Relaxed structures: Fm-3m NbC(100) on Fm-3m TiC(100)

1 cell of NbC(100) on 1 of TiC(100), with [01-1] along [011]; the film is strained by −3.3% and −3.3% in the plane and +1.0% along its normal. The learned potential PET-MAD placed the film on the substrate, for up to three pairs of terminations. DFT then relaxed up to 6 Å on each side of the interface, with the rest of the substrate held and the rest of the film rigid, and the same atoms of each slab alone.

The interface (12 C, 6 Nb and 6 Ti atoms), relaxed in r2SCAN+rVV10:
24
Lattice="3.0589 0 0 0 3.0589 0 0 0 38.4" pbc="T T F"
C 3.058 0 6.982
Ti 1.528 1.53 7.083
Ti 3.058 0.002 9.172
C 1.528 1.529 9.155
Ti 1.528 1.532 11.316
C 3.059 3.058 11.308
Ti 3.058 0.001 13.471
C 1.529 1.53 13.475
C 3.058 0 15.637
Ti 1.529 1.53 15.617
Ti 3.058 0 17.759
C 1.529 1.53 17.811
C 3.058 0 19.997
Nb 1.529 1.53 19.977
Nb 3.058 0 22.306
C 1.529 1.529 22.273
Nb 1.529 1.53 24.538
C 3.058 0 24.591
Nb 3.058 0 26.841
C 1.529 1.53 26.841
Nb 1.527 1.529 29.053
C 3.057 3.058 29.119
Nb 0.001 0.001 31.216
C 1.53 1.531 31.467

The strained slab of Fm-3m NbC(100) alone (6 C and 6 Nb atoms), relaxed in r2SCAN+rVV10:
12
Lattice="3.0589 0 0 0 3.0589 0 0 0 25.6" pbc="T T F"
C 0.004 3.055 7.051
Nb 1.534 1.526 7.274
C 1.534 1.526 9.343
Nb 0.005 3.055 9.503
Nb 1.533 1.526 11.625
C 0.004 3.055 11.731
C 1.534 1.526 13.941
Nb 0.004 3.055 13.941
Nb 1.532 1.525 16.153
C 0.003 3.054 16.219
Nb 0.006 3.056 18.316
C 1.535 1.527 18.566
